Relaxed surfaces of Cs2Hg3C22 (P-1)

Miller indices refer to the conventional cell with roughly a = 8.3 Å, b = 8.3 Å, c = 12.9 Å, alpha = 87.3°, beta = 77.6°, gamma = 62.3°. A slab's termination, or an adsorbate's site, needn't be the most stable one. Unless it was free, the lattice is the bulk crystal's, which may come from another functional.

A (231) slab (176 C, 16 Cs and 24 Hg atoms), relaxed in r2SCAN with the first 82 atoms held:
216
Lattice="16.6218 0 0 -2.0518 17.1801 0 0 0 26.9516" pbc="T T F"
C 3.471 1.618 11.504
C 3.106 2.995 11.452
Hg 10.602 11.74 11.536
C 2.609 9.517 11.578
Cs 10.359 15.367 11.641
C 2.959 8.134 11.665
C 2.489 14.66 11.72
C 2.131 16.039 11.652
C 3.663 5.373 11.834
C 4.024 3.996 11.892
C 3.184 11.898 11.911
C 4.75 1.24 12.004
C 3.524 10.515 12.022
C 3.048 17.04 12.096
C 4.234 7.754 12.18
C 4.583 6.374 12.271
C 3.758 14.279 12.253
C 5.671 2.241 12.441
C 5.309 3.618 12.383
C 4.098 12.896 12.364
C 5.151 8.755 12.623
Cs 13.545 9.428 12.634
C 4.793 10.134 12.555
C 4.323 16.66 12.61
Hg 13.302 13.054 12.739
C 4.673 15.277 12.697
Cs 14.54 2.319 12.77
C 6.227 4.619 12.823
C 5.863 5.996 12.771
C 5.354 12.514 12.923
C 6.942 1.861 12.965
Hg 14.672 5.92 12.963
C 5.704 11.134 13.011
Hg 13.518 16.169 13.037
C 7.292 0.48 13.053
C 6.776 6.994 13.225
C 6.414 8.372 13.166
C 7.503 4.239 13.332
C 5.929 14.894 13.26
C 7.857 2.859 13.409
C 6.268 13.513 13.37
C 6.973 10.752 13.543
C 8.562 0.098 13.581
C 7.327 9.372 13.619
C 8.054 6.616 13.726
C 6.849 15.896 13.691
C 8.416 5.238 13.786
C 9.126 2.477 13.94
C 7.538 13.131 13.899
Hg -0.739 14.622 13.915
C 9.476 1.097 14.029
Hg 0.158 7.691 13.988
C 7.888 11.75 13.987
C 8.603 8.992 14.129
Hg 1.528 0.557 14.212
C 8.967 7.614 14.18
Cs 0.29 11.291 14.182
Cs 1.285 4.183 14.317
C 9.679 4.855 14.329
C 8.455 14.131 14.342
C 8.105 15.514 14.254
C 10.037 3.476 14.397
C 9.159 11.37 14.511
C 10.732 0.714 14.588
C 9.521 9.993 14.569
C 10.247 7.237 14.68
C 9.02 16.512 14.698
C 10.596 5.856 14.772
C 11.307 3.095 14.93
C 10.08 12.37 14.948
C 9.73 13.751 14.856
C 11.646 1.712 15.04
C 11.167 8.237 15.117
C 10.806 9.614 15.059
C 10.289 16.131 15.231
C 11.871 5.476 15.286
C 10.647 14.752 15.299
Cs 2.419 15.424 15.311
Hg 4.228 1.87 15.416
C 12.221 4.093 15.374
C 11.359 11.993 15.448
C 11.724 10.615 15.499
Cs 12.153 2.191 6.195
Hg 3.702 1.421 7.974
Hg 10.161 6.263 8.009
Hg 8.258 16.56 8.275
Hg 4.638 4.601 8.535
C 12.091 5.228 8.507
Hg 10.499 8.887 8.48
C 10.859 14.621 8.539
C 10.508 15.895 8.499
C 12.363 3.913 8.685
C 11.539 11.815 8.74
C 13 6.296 8.848
C 12.624 7.66 8.792
C 11.883 10.509 8.832
C 13.055 1.138 8.874
Hg 9.352 12.771 8.855
C 12.169 14.19 8.899
C 11.401 16.971 8.851
C 12.522 12.809 8.972
C 13.671 3.525 9.123
C 14.021 2.116 9.196
C 13.547 8.637 9.197
C 13.192 10.054 9.159
C 12.734 16.569 9.232
C 13.108 15.192 9.258
Hg 7.56 5.644 9.423
C 14.287 5.901 9.353
C 13.823 12.43 9.393
C 14.625 4.517 9.462
C 14.154 11.042 9.496
C 15.721 0.384 9.627
Cs 7.323 1.79 9.586
C 15.352 1.758 9.583
Hg 10.93 2.136 9.614
Cs 5.793 14.072 9.594
C 15.215 6.902 9.75
C 14.859 8.28 9.66
C 14.412 14.807 9.703
C 14.766 13.431 9.77
C 15.923 4.139 9.93
C 16.284 2.762 9.981
C -1.173 10.661 9.975
C 0.395 0.002 10.084
C -0.829 9.28 10.066
Cs 7.344 9.64 10.086
C -1.292 15.806 10.128
C 0.22 5.141 10.342
C -0.127 6.521 10.252
C -0.584 13.047 10.275
C -0.247 11.662 10.379
C 1.3 0.999 10.531
C 0.937 2.378 10.48
C 0.437 8.898 10.591
C -0.023 15.423 10.638
C 0.788 7.518 10.682
C 0.33 14.044 10.711
C 1.843 3.379 10.93
C 1.492 4.759 10.853
C 1.021 11.28 10.902
C 2.569 0.618 11.045
C 1.355 9.899 11.024
C 0.876 16.421 11.109
C 2.049 7.136 11.218
C 2.401 5.758 11.302
C 1.935 12.282 11.345
C 1.587 13.661 11.256
Cs 10.975 5.453 11.417
Cs 3.855 8.158 15.534
C 12.895 1.329 15.606
C 12.429 7.853 15.649
C 12.781 6.474 15.733
C 11.191 17.13 15.695
C 11.902 14.37 15.843
C 13.475 3.711 15.928
C 12.261 12.993 15.906
C 13.809 2.331 16.049
C 12.987 10.232 16.021
C 13.338 8.851 16.099
C 12.448 16.747 16.241
C 14.042 6.093 16.269
C 12.801 15.368 16.314
C 14.393 4.713 16.36
C 13.53 12.612 16.42
C 13.893 11.233 16.472
C 15.077 1.949 16.573
C 14.61 8.469 16.61
C 15.414 0.564 16.677
C 14.957 7.09 16.699
C 14.07 14.984 16.824
Cs 7.486 3.971 16.865
C 15.659 4.33 16.886
C 14.435 13.609 16.868
C 16.003 2.949 16.977
C -1.093 9.471 17.021
C 15.168 10.848 16.971
C 0.064 0.179 17.181
C -0.385 6.708 17.202
C -1.633 15.984 17.249
C -0.029 5.331 17.292
Hg 3.9 11.475 17.338
C -0.891 13.226 17.324
Cs 7.507 11.821 17.365
C -0.522 11.853 17.368
Cs 6.985 16.719 17.357
C 0.676 2.569 17.455
Hg 7.27 7.967 17.529
C 0.205 9.094 17.489
C 1.007 1.181 17.558
C 0.543 7.709 17.599
C 0.044 14.221 17.72
C -0.33 15.599 17.694
C 1.638 3.557 17.792
C 1.283 4.974 17.755
C 1.159 10.086 17.829
C 0.809 11.494 17.756
C 2.308 0.802 17.979
Hg 5.478 0.84 18.096
C 2.947 3.102 18.119
C 1.83 7.314 18.103
C 1.775 12.473 18.077
C 1.377 13.819 18.1
C 0.609 16.601 18.052
C 3.291 1.796 18.211
C 2.206 5.951 18.159
C 2.467 9.698 18.266
C 2.739 8.383 18.445
Hg 10.192 9.009 18.417
C 1.919 16.169 18.413
Hg 4.331 4.724 18.472
C 2.271 14.896 18.452
Hg 4.521 14.231 18.676
Hg 4.669 7.347 18.943
Hg 11.128 12.19 18.978
Cs 2.677 11.42 20.756

A (213) slab (176 C, 16 Cs and 24 Hg atoms), relaxed in r2SCAN with the first 80 atoms held:
216
Lattice="14.6939 0 0 6.9214 15.8575 0 0 0 29.6905" pbc="T T F"
C 5.721 6.23 12.458
C 8.611 12.095 12.545
C 9.009 13.462 12.452
Hg 14.597 8.769 12.611
Hg 17.3 15.214 12.6
C 4.908 3.505 12.675
C 4.509 2.137 12.768
C 7.803 9.364 12.751
C 7.391 8.004 12.871
C 10.648 15.251 12.925
C 10.259 13.88 12.997
C 6.56 5.287 13.12
C 6.155 3.923 13.223
C 9.462 11.145 13.188
C 9.057 9.781 13.29
C 5.358 1.189 13.414
C 8.226 7.064 13.54
C 11.891 15.675 13.485
C 11.108 12.931 13.642
C 7.814 5.705 13.659
C 10.709 11.564 13.735
Hg 15.714 6.3 13.799
Hg 19.932 15.712 13.81
C 7.006 2.974 13.866
C 6.607 1.607 13.958
C 9.896 8.838 13.953
Cs 14.885 2.92 14.136
C 9.48 7.481 14.079
Hg 17.482 8.874 14.083
C 12.757 14.72 14.099
Cs 19.115 12.122 14.169
C 12.357 13.351 14.191
C 8.669 4.753 14.291
C 8.261 3.391 14.402
C 11.556 10.618 14.384
C 11.143 9.259 14.505
C 7.472 0.653 14.575
C 14.005 15.138 14.645
C 9.919 5.173 14.841
C 10.315 6.541 14.75
C 13.199 12.407 14.85
C 12.803 11.039 14.94
C 9.113 2.442 15.045
C 8.725 1.069 15.116
C 11.974 8.321 15.186
C 11.561 6.962 15.306
C 14.857 14.189 15.288
C 14.448 12.827 15.399
C 10.761 4.229 15.499
Cs 4.002 5.458 15.521
C 10.361 2.86 15.592
Hg 5.636 8.706 15.608
C 13.638 10.099 15.611
Cs 8.232 14.66 15.554
C 9.589 0.116 15.732
C 13.222 8.742 15.738
C 16.112 14.606 15.825
Hg 3.186 1.868 15.881
Hg 7.404 11.28 15.891
C 12.009 4.649 16.048
C 12.408 6.016 15.955
C 15.304 11.875 16.031
C 11.227 1.905 16.205
C 14.892 10.516 16.151
C 10.839 0.534 16.277
C 14.06 7.799 16.4
C 13.655 6.435 16.503
C 16.963 13.657 16.468
C 16.558 12.293 16.571
C 12.858 3.7 16.694
C 12.47 2.329 16.765
C 15.727 9.576 16.82
C 15.314 8.216 16.939
C 18.609 15.443 16.922
C 18.21 14.075 17.015
Hg 5.817 2.366 17.09
C 14.507 5.486 17.146
Hg 8.521 8.811 17.079
C 14.108 4.118 17.238
C 17.397 11.35 17.233
Cs 14.83 13.029 5.717
Hg 10.31 5.03 8.32
Hg 12.343 13.56 8.337
Hg 13.231 10.972 8.447
Hg 7.923 2.943 8.541
C 15.38 11.952 8.55
Hg 14.38 15.442 8.477
Hg 12.12 6.991 8.645
C 15.712 13.297 8.567
C 9.853 1.583 8.651
C 11.645 3.294 8.738
C 9.506 0.289 8.763
C 11.218 1.978 8.892
Cs 4.269 1.652 9.046
C 13.34 5.067 9.059
C 14.395 9.234 9.125
C 17.32 15.099 9.149
C 12.926 3.71 9.179
Cs 6.767 6.515 9.192
C 14.02 7.915 9.204
C 16.185 10.988 9.238
C 16.943 13.718 9.157
C 12.109 0.992 9.449
C 15.738 9.622 9.419
C 14.552 5.48 9.612
C 14.933 6.898 9.604
C 18.619 15.489 9.565
C 17.835 12.755 9.71
C 13.787 2.752 9.82
C 17.438 11.383 9.779
C 13.381 1.394 9.932
C 16.623 8.658 9.975
C 16.214 7.288 10.072
C 19.504 14.521 10.128
C 15.432 4.545 10.249
C 19.104 13.161 10.22
C 15.037 3.177 10.35
C 18.299 10.424 10.395
C 17.903 9.061 10.472
C 14.239 0.44 10.554
C 20.764 14.934 10.64
C 17.092 6.328 10.674
C 16.683 4.965 10.785
Cs 11.123 9.479 10.822
C 19.964 12.203 10.823
C 4.864 10.839 10.919
C 1.19 2.228 10.992
C 0.788 0.863 11.093
C 4.061 8.108 11.098
C 3.647 6.744 11.209
C 6.918 13.984 11.271
C 6.521 12.62 11.359
C 2.827 4.024 11.451
C 2.423 2.658 11.563
C 5.712 9.89 11.555
Cs 10.194 3.119 11.68
C 5.306 8.528 11.657
Cs 14.668 12.671 11.697
C 8.554 15.775 11.742
C 8.16 14.409 11.822
C 4.481 5.806 11.889
C 4.071 4.447 12.009
C 7.365 11.672 12
C 6.962 10.31 12.099
C 3.262 1.715 12.225
Hg 12.819 5.98 12.183
C 2.871 0.344 12.302
C 6.138 7.588 12.332
C 13.325 1.378 17.388
C 16.979 9.992 17.359
C 12.934 0.007 17.466
Hg 10.298 11.6 17.507
C 16.156 7.27 17.591
C 15.752 5.908 17.69
C 19.047 13.133 17.682
C 18.637 11.774 17.801
C 14.564 1.805 17.949
C 14.957 3.171 17.869
Cs 8.45 4.909 17.994
C 17.812 9.052 18.033
Cs 12.924 14.461 18.011
C 17.405 7.69 18.136
C 20.694 14.922 18.127
C 20.291 13.557 18.24
C 16.597 4.961 18.332
C 16.2 3.596 18.42
C 4.777 10.836 18.482
C 0.714 0.859 18.598
C 4.363 9.472 18.592
C 7.234 15.352 18.698
C 3.56 6.741 18.772
C 3.154 5.378 18.867
Cs 11.994 8.101 18.868
C 6.435 12.615 18.905
C 6.026 11.252 19.017
C 1.958 1.283 19.137
C 2.354 2.646 19.051
C 5.214 8.52 19.219
C 4.819 7.156 19.295
C 8.081 14.403 19.341
C 7.685 13.035 19.441
C 4.014 4.419 19.471
C 3.614 3.059 19.562
C 6.903 10.292 19.619
C 6.495 8.922 19.715
C 2.815 0.329 19.759
C 5.68 6.197 19.912
C 9.331 14.828 19.87
C 5.283 4.825 19.981
C 4.499 2.091 20.125
C 8.185 10.682 20.087
C 8.566 12.1 20.078
C 4.087 0.731 20.241
C 7.379 7.958 20.272
C 5.797 2.481 20.542
C 6.174 3.862 20.533
C 6.932 6.592 20.453
C 9.097 9.665 20.487
Cs 16.351 11.065 20.498
C 10.192 13.87 20.511
Cs 11.927 0.07 20.644
C 8.722 8.346 20.566
C 9.777 12.513 20.632
C 11.899 15.602 20.799
C 6.69 1.434 20.927
C 6.343 0.139 21.04
Hg 10.998 10.59 21.045
C 11.473 14.286 20.953
C 7.405 4.283 21.123
C 7.738 5.628 21.141
Hg 15.195 14.638 21.15
Hg 8.737 2.138 21.214
Hg 9.887 6.608 21.244
Hg 10.774 4.02 21.354
Hg 12.807 12.55 21.37
Cs 8.288 4.551 23.973

A (112) slab (132 C, 12 Cs and 18 Hg atoms), relaxed in r2SCAN with the first 74 atoms held:
162
Lattice="8.5632 0 0 -2.1575 17.5277 0 0 0 31.5375" pbc="T T F"
Cs 5.563 9.405 12.413
C 0.417 1.034 12.487
C 1.844 1.031 12.495
C 4.698 1.03 12.497
C 6.127 1.034 12.488
C 2.558 2.166 12.979
C 3.985 2.163 12.986
C 6.84 2.168 12.973
C 8.268 2.171 12.967
Hg 2.581 11.318 13.163
Hg -0.334 11.675 13.282
C 0.419 3.303 13.459
C 1.846 3.299 13.466
C 4.7 3.294 13.478
C 6.127 3.298 13.473
C -0.294 4.435 13.948
C 2.56 4.434 13.951
C 3.988 4.431 13.958
C 6.841 4.431 13.957
Cs 5.247 13.588 14.032
C 0.42 5.585 14.401
C 1.848 5.587 14.399
C 4.703 5.574 14.425
C 6.128 5.575 14.423
Cs 1.297 14.762 14.506
C -0.293 6.725 14.877
C 2.562 6.726 14.874
C 3.99 6.723 14.885
C 6.843 6.723 14.88
Hg -1.728 16.474 15.204
C 0.423 7.874 15.334
C 1.848 7.875 15.333
C 4.704 7.871 15.34
C 6.13 7.87 15.342
Hg 3.713 17.273 15.544
C -0.291 9.035 15.762
C 2.564 9.033 15.766
C 3.991 9.029 15.772
C 6.845 9.027 15.776
Hg 2.842 0.788 15.993
C 0.425 10.191 16.195
C 1.851 10.191 16.197
C 4.707 10.186 16.204
C 6.131 10.187 16.204
Hg 8.283 1.588 16.333
C -0.288 11.338 16.658
C 2.565 11.339 16.653
C 3.992 11.335 16.663
C 6.848 11.336 16.66
Cs 5.258 3.299 17.031
C 0.427 12.486 17.114
C 1.851 12.487 17.112
C 4.707 12.474 17.139
C 6.135 12.476 17.136
Cs 1.308 4.474 17.505
C -0.287 13.63 17.58
C 2.567 13.63 17.579
C 3.994 13.627 17.587
C 6.849 13.626 17.589
C 0.427 14.764 18.065
C 1.855 14.767 18.059
C 4.709 14.762 18.071
C 6.135 14.759 18.079
Hg 6.888 6.386 18.255
Hg 3.974 6.744 18.374
C -1.713 15.89 18.57
C -0.286 15.894 18.565
C 2.569 15.899 18.551
C 3.996 15.895 18.559
C 0.428 17.027 19.05
C 1.856 17.031 19.04
C 4.711 17.03 19.043
Cs 0.991 8.656 19.125
C 6.138 17.028 19.051
Hg 1.064 4.842 8.148
Hg 5.129 16.774 8.319
Hg 3.556 3.26 8.444
Cs 0.842 17.076 8.527
Hg 3.468 6.296 8.629
Hg 7.407 6.413 8.576
C 0.469 8.152 8.77
C 1.804 8.153 8.761
C 4.709 8.101 8.966
C 6.063 8.102 8.955
C -0.304 9.303 9.096
C 2.543 9.32 9.09
C 6.816 9.296 9.143
C 3.974 9.303 9.151
C 0.401 10.495 9.429
C 1.829 10.502 9.426
C 4.684 10.498 9.444
C 6.114 10.497 9.439
Cs 6.88 2.878 9.801
C -0.313 11.673 9.812
C 2.543 11.677 9.81
C 3.967 11.678 9.81
C 6.828 11.675 9.813
C 0.402 12.831 10.219
C 1.828 12.833 10.22
C 4.684 12.834 10.22
C 6.11 12.832 10.223
C 3.968 13.988 10.65
C -0.314 13.981 10.662
C 2.544 13.983 10.657
C 6.825 13.986 10.655
C 0.401 15.127 11.119
C 1.828 15.132 11.108
C 4.683 15.142 11.083
C 6.109 15.141 11.085
C -1.74 16.283 11.549
C 3.967 16.285 11.547
C -0.316 16.274 11.572
C 2.544 16.28 11.557
Cs 1.282 7.691 11.854
C 0.401 17.421 12.031
C 1.827 17.423 12.026
C 4.683 17.432 12.002
C 6.108 17.432 12.001
C 0.447 0.629 19.537
C 1.871 0.63 19.535
C 4.728 0.638 19.512
C 6.154 0.641 19.506
Cs 5.273 10.37 19.684
C 2.587 1.777 19.99
C 4.011 1.782 19.98
C 6.871 1.788 19.965
C 8.294 1.778 19.988
C 4.727 2.929 20.43
C 6.154 2.935 20.419
C 0.446 2.92 20.453
C 1.872 2.919 20.455
C -0.27 4.076 20.882
C 2.587 4.073 20.888
C 4.011 4.078 20.88
C 6.869 4.081 20.876
C 0.445 5.229 21.314
C 1.871 5.227 21.317
C 4.726 5.229 21.318
C 6.153 5.231 21.318
C -0.273 6.387 21.725
C 2.588 6.384 21.727
C 4.011 6.384 21.728
C 6.867 6.388 21.725
Cs -0.326 15.183 21.736
C 0.441 7.564 22.098
C 1.871 7.563 22.094
C 4.725 7.56 22.111
C 6.153 7.566 22.108
C 4.012 8.741 22.448
C -0.261 8.765 22.394
C 2.581 8.758 22.386
C 6.858 8.758 22.442
C 0.491 9.959 22.582
C 1.846 9.96 22.572
C 4.751 9.909 22.777
C 6.086 9.91 22.768
Hg 3.086 11.765 22.909
Cs 5.713 0.985 23.011
Hg -0.852 11.649 22.961
Hg 2.998 14.801 23.094
Hg 1.425 1.287 23.219
Hg 5.491 13.219 23.389

A (112) slab (176 C, 16 Cs and 24 Hg atoms), relaxed in r2SCAN with the first 70 atoms held:
216
Lattice="8.5632 0 0 -2.1575 17.5277 0 0 0 36.6297" pbc="T T F"
Hg -1.728 16.474 15.204
C 0.423 7.874 15.334
C 1.848 7.875 15.333
C 4.704 7.871 15.34
C 6.13 7.87 15.342
Hg 3.713 17.273 15.544
C -0.291 9.035 15.762
C 2.564 9.033 15.766
C 3.991 9.029 15.772
C 6.845 9.027 15.776
Hg 2.842 0.788 15.993
C 0.425 10.191 16.195
C 1.851 10.191 16.197
C 4.707 10.186 16.204
C 6.131 10.187 16.204
Hg 8.283 1.588 16.333
C -0.288 11.338 16.658
C 2.565 11.339 16.653
C 3.992 11.335 16.663
C 6.848 11.336 16.66
Cs 5.258 3.299 17.031
C 0.427 12.486 17.114
C 1.851 12.487 17.112
C 4.707 12.474 17.139
C 6.135 12.476 17.136
Cs 1.308 4.474 17.505
C -0.287 13.63 17.58
C 2.567 13.63 17.579
C 3.994 13.627 17.587
C 6.849 13.626 17.589
C 0.427 14.764 18.065
C 1.855 14.767 18.059
C 4.709 14.762 18.071
C 6.135 14.759 18.079
Hg 6.888 6.386 18.255
Hg 3.974 6.744 18.374
C -1.713 15.89 18.57
C -0.286 15.894 18.565
C 2.569 15.899 18.551
C 3.996 15.895 18.559
C 0.428 17.027 19.05
C 1.856 17.031 19.04
C 4.711 17.03 19.043
Cs 0.991 8.656 19.125
C 6.138 17.028 19.051
C 0.448 0.643 19.517
C 1.872 0.643 19.516
C 4.727 0.653 19.493
C 6.155 0.655 19.491
Cs 5.605 9.831 19.599
C 2.587 1.791 19.972
C 4.014 1.793 19.969
C 6.87 1.795 19.966
C 8.297 1.791 19.977
Hg 2.579 11.542 20.297
C 0.449 2.939 20.433
C 1.875 2.938 20.434
C 4.731 2.942 20.426
C 6.156 2.943 20.425
Hg -0.543 12.342 20.637
C -0.265 4.097 20.864
C 2.59 4.095 20.868
C 4.017 4.103 20.854
C 6.872 4.101 20.858
Hg 4.992 13.384 21.085
C 0.451 5.255 21.297
C 1.876 5.256 21.296
C 4.732 5.26 21.287
C 6.158 5.259 21.289
Hg 1.87 14.184 21.425
Hg 0.945 4.669 7.588
Hg 4.91 16.544 8.223
Hg 3.524 6.285 8.355
Hg 3.373 3.305 8.473
Cs 0.654 17.079 8.501
Hg 7.415 6.334 8.71
C 4.722 8.161 8.774
C 6.069 8.154 8.762
C 0.473 8.136 8.907
C 1.797 8.134 8.919
C -0.305 9.305 9.133
C 2.549 9.315 9.139
C 3.977 9.324 9.103
C 6.821 9.32 9.086
C 4.688 10.505 9.448
C 6.117 10.504 9.441
C 0.405 10.495 9.462
C 1.833 10.5 9.461
Cs 6.786 2.703 9.58
C -0.309 11.678 9.823
C 2.548 11.682 9.822
C 3.971 11.68 9.831
C 6.832 11.677 9.831
C 0.406 12.836 10.232
C 1.833 12.838 10.233
C 4.688 12.836 10.243
C 6.115 12.834 10.244
C -0.31 13.985 10.677
C 2.548 13.988 10.673
C 3.972 13.99 10.673
C 6.829 13.989 10.674
Cs 1.525 5.774 11.103
C 0.405 15.137 11.123
C 1.833 15.143 11.11
C 4.688 15.147 11.103
C 6.113 15.148 11.1
C -1.736 16.298 11.545
C 3.972 16.297 11.548
C -0.312 16.289 11.566
C 2.548 16.295 11.551
Cs 5.635 8.121 11.97
C 0.405 17.444 12.006
C 1.831 17.445 12.002
C 4.687 17.45 11.989
C 6.112 17.453 11.981
C 0.422 1.063 12.449
C 1.849 1.061 12.456
C 4.702 1.059 12.461
C 6.13 1.057 12.465
C 2.563 2.191 12.942
C 3.989 2.19 12.945
C 6.844 2.19 12.947
C 8.272 2.196 12.934
Hg 2.777 10.681 12.916
Hg -0.288 10.966 13.025
C 0.423 3.321 13.434
C 1.85 3.313 13.45
C 4.703 3.319 13.438
C 6.13 3.322 13.435
C -0.292 4.449 13.932
C 3.99 4.447 13.933
C 6.845 4.452 13.923
Cs 5.415 13.213 13.879
C 2.565 4.438 13.956
C 0.422 5.589 14.408
C 1.849 5.586 14.417
C 4.706 5.588 14.406
C 6.13 5.588 14.405
Cs 1.293 14.533 14.425
C -0.292 6.729 14.878
C 2.563 6.728 14.879
C 3.989 6.727 14.883
C 6.846 6.726 14.884
C 4.017 6.404 21.746
C 6.873 6.403 21.746
C -0.264 6.401 21.751
C 2.591 6.401 21.752
C 0.45 7.544 22.212
C 1.877 7.541 22.221
C 4.733 7.541 22.225
C 6.157 7.542 22.224
Cs -1.151 16.124 22.205
C -0.265 8.692 22.674
C 2.591 8.68 22.698
C 4.018 8.677 22.707
C 6.872 8.682 22.696
Cs 3.29 17.444 22.75
C 0.449 9.817 23.18
C 1.876 9.809 23.196
C 4.732 9.808 23.195
C 6.159 9.811 23.192
Hg 2.587 2.164 23.605
Hg 8.086 2.449 23.714
C -0.264 10.938 23.688
C 2.591 10.934 23.696
C 4.018 10.939 23.683
C 6.874 10.939 23.685
C 0.45 12.069 24.174
C 1.877 12.067 24.181
C 4.732 12.073 24.165
C 6.16 12.071 24.168
C -0.264 13.214 24.624
C 2.592 13.205 24.649
C 4.018 13.208 24.641
C 6.874 13.212 24.628
Cs 5.227 5.009 24.66
C 0.453 14.368 25.063
C 1.877 14.359 25.085
C 4.733 14.36 25.082
C 6.156 14.362 25.078
Cs 0.774 7.356 25.526
C -1.691 15.514 25.52
C -0.263 15.52 25.507
C 2.592 15.51 25.529
C 4.017 15.51 25.527
C 0.451 16.672 25.952
C 1.876 16.669 25.955
C 4.733 16.668 25.957
C 6.157 16.669 25.957
C 0.467 0.292 26.397
C 1.893 0.294 26.398
C 4.748 0.295 26.386
C 6.175 0.293 26.387
C 6.891 1.45 26.799
C 8.314 1.448 26.807
C 2.608 1.452 26.807
C 4.031 1.452 26.799
Cs 4.076 10.426 27.05
C 0.466 2.63 27.169
C 1.894 2.635 27.167
C 4.745 2.626 27.189
C 6.175 2.624 27.182
C -0.25 3.815 27.491
C 2.604 3.825 27.496
C 4.041 3.81 27.544
C 6.885 3.806 27.527
C 0.502 4.996 27.711
C 1.826 4.994 27.723
C 4.793 4.975 27.868
C 6.14 4.969 27.856
Hg 3.447 6.796 27.919
Cs -0.512 13.578 28.128
Hg -1.073 9.825 28.157
Hg 7.339 6.845 28.275
Hg 3.795 14.114 28.407
Hg 1.354 8.461 29.042

A (210) slab (132 C, 12 Cs and 18 Hg atoms), relaxed in r2SCAN with the first 60 atoms held:
162
Lattice="12.9189 0 0 1.009 14.6592 0 0 0 28.6659" pbc="T T F"
Cs 6.018 3.598 12.226
C 3.764 7.986 12.172
C 10.391 1.686 12.318
C 8.883 13.53 12.312
Cs 13.256 11.619 12.404
C 2.591 7.23 12.458
C 9.248 0.899 12.648
C 5.166 9.984 12.555
C 11.783 3.694 12.682
C 3.993 9.227 12.839
C 6.566 11.986 12.932
Hg 2.396 14.467 12.874
C 10.622 2.923 12.989
C 13.185 5.693 13.061
C 5.404 11.217 13.235
C 7.959 13.993 13.296
C 12.017 4.93 13.357
Cs 7.732 7.178 13.429
C 1.653 7.708 13.418
C 6.799 13.22 13.605
C 8.336 1.351 13.651
C 0.499 6.93 13.737
C 3.05 9.71 13.793
Hg 9.944 10.027 13.752
Hg 2.638 2.613 13.905
C 7.177 0.576 13.96
C 9.711 3.375 13.99
C 1.881 8.949 14.086
C 4.466 11.695 14.194
C 8.569 2.585 14.324
C 11.092 5.395 14.342
C 3.285 10.944 14.471
C 5.87 13.69 14.58
C 9.95 4.604 14.675
C 12.484 7.403 14.705
Hg 4.104 5.366 14.761
C 6.243 1.05 14.929
Hg 10.726 12.611 14.913
C 4.701 12.929 14.873
C 11.324 6.629 15.015
C 0.951 9.419 15.061
C 5.089 0.272 15.247
Cs 11.928 0.801 15.237
C 7.644 3.05 15.309
C 12.711 8.646 15.37
C 2.347 11.422 15.431
C 6.476 2.286 15.604
C 9.039 5.057 15.677
C 1.185 10.653 15.734
Hg 5.355 8.172 15.792
C 3.758 13.412 15.827
C 7.877 4.285 15.984
C 10.413 7.081 16.018
C 2.584 12.655 16.111
C 4.151 0.75 16.208
C 9.27 6.293 16.347
Cs 7.414 11.02 16.262
Cs 0.724 4.382 16.44
C 11.787 9.109 16.354
C 3.987 14.652 16.494
Hg 3.131 4.893 6.847
Cs 6.242 14.352 7.914
Cs 4.576 8.401 7.953
Hg 7.251 3.718 8.295
Hg 1.011 10.664 8.414
Hg 2.84 12.699 8.35
Hg 8.995 5.715 8.783
Cs 12.536 6.145 8.816
C 3.842 2.121 8.937
C 1.819 0.169 8.991
C 2.549 1.525 9.155
C 5.26 4.291 9.171
C 10.583 8.45 9.191
C 11.812 10.67 9.246
C 13.064 12.796 9.337
C 4.077 3.51 9.427
C 9.417 7.796 9.4
C 6.738 6.34 9.53
C 10.692 9.847 9.537
C 0.517 0.285 9.598
C 11.873 12.034 9.64
C 5.504 5.605 9.746
C 13.243 14.08 9.846
C 1.603 2.309 9.878
C 8.229 8.339 10.007
C 0.443 1.59 10.146
C 6.955 7.595 10.157
C 3.099 4.188 10.26
C 9.575 10.428 10.279
C 1.866 3.535 10.481
C 8.373 9.659 10.534
C 10.819 12.559 10.464
C 4.516 6.189 10.635
C 12.189 14.614 10.73
C 9.682 11.758 10.789
C 3.319 5.458 10.882
C 12.417 2.046 11.041
C 5.938 8.206 10.997
C 11.013 13.846 11.038
C 4.737 7.46 11.26
C 11.31 1.223 11.359
C 0.915 4.037 11.4
C 7.335 10.224 11.367
Hg 4.022 0.617 11.542
C 6.137 9.477 11.622
C 12.671 3.273 11.688
C 8.681 12.273 11.68
C 2.356 5.991 11.794
C 7.52 11.495 11.982
C 10.041 14.319 11.988
C 1.178 5.246 12.081
C 5.564 2.733 16.585
C 10.628 8.32 16.677
C 13.149 11.144 16.684
C 4.386 1.989 16.872
C 6.99 4.707 16.978
C 11.989 10.366 16.986
C 1.614 13.162 17.044
Hg 2.72 7.363 17.124
C 5.827 3.943 17.266
C 8.351 6.757 17.307
C 13.335 12.415 17.299
C 2.005 0.519 17.406
C 7.243 5.934 17.625
C 9.657 8.793 17.628
C 1.813 14.433 17.669
C 3.422 2.521 17.784
C 8.481 8.025 17.936
C 10.988 10.881 17.876
C 2.226 1.791 18.031
C 12.296 12.98 18.132
C 4.876 4.444 18.185
C 9.851 10.08 18.202
C 3.643 3.792 18.406
C 11.095 12.211 18.387
C 12.706 0.384 18.509
C 6.299 6.39 18.52
C 12.441 14.3 18.659
C 5.139 5.671 18.788
C 7.426 8.558 18.82
C 1.238 2.375 18.92
C 8.796 10.605 19.026
C 12.923 1.64 19.136
C 6.225 7.694 19.067
C 9.977 12.792 19.129
C 2.665 4.47 19.239
C 10.243 0.183 19.266
C 7.606 9.843 19.329
C 8.857 11.969 19.42
C 1.482 3.688 19.495
C 4.193 6.454 19.511
C 10.087 14.189 19.475
C 2.9 5.859 19.729
C 4.922 7.81 19.675
Cs 7.124 1.835 19.85
Hg 10.666 2.264 19.882
Hg 4.911 9.94 20.316
Hg 6.74 11.975 20.252
Hg 12.409 4.262 20.371
Cs 3.175 14.238 20.713
Cs 1.508 8.287 20.752
Hg 3.611 3.086 21.819
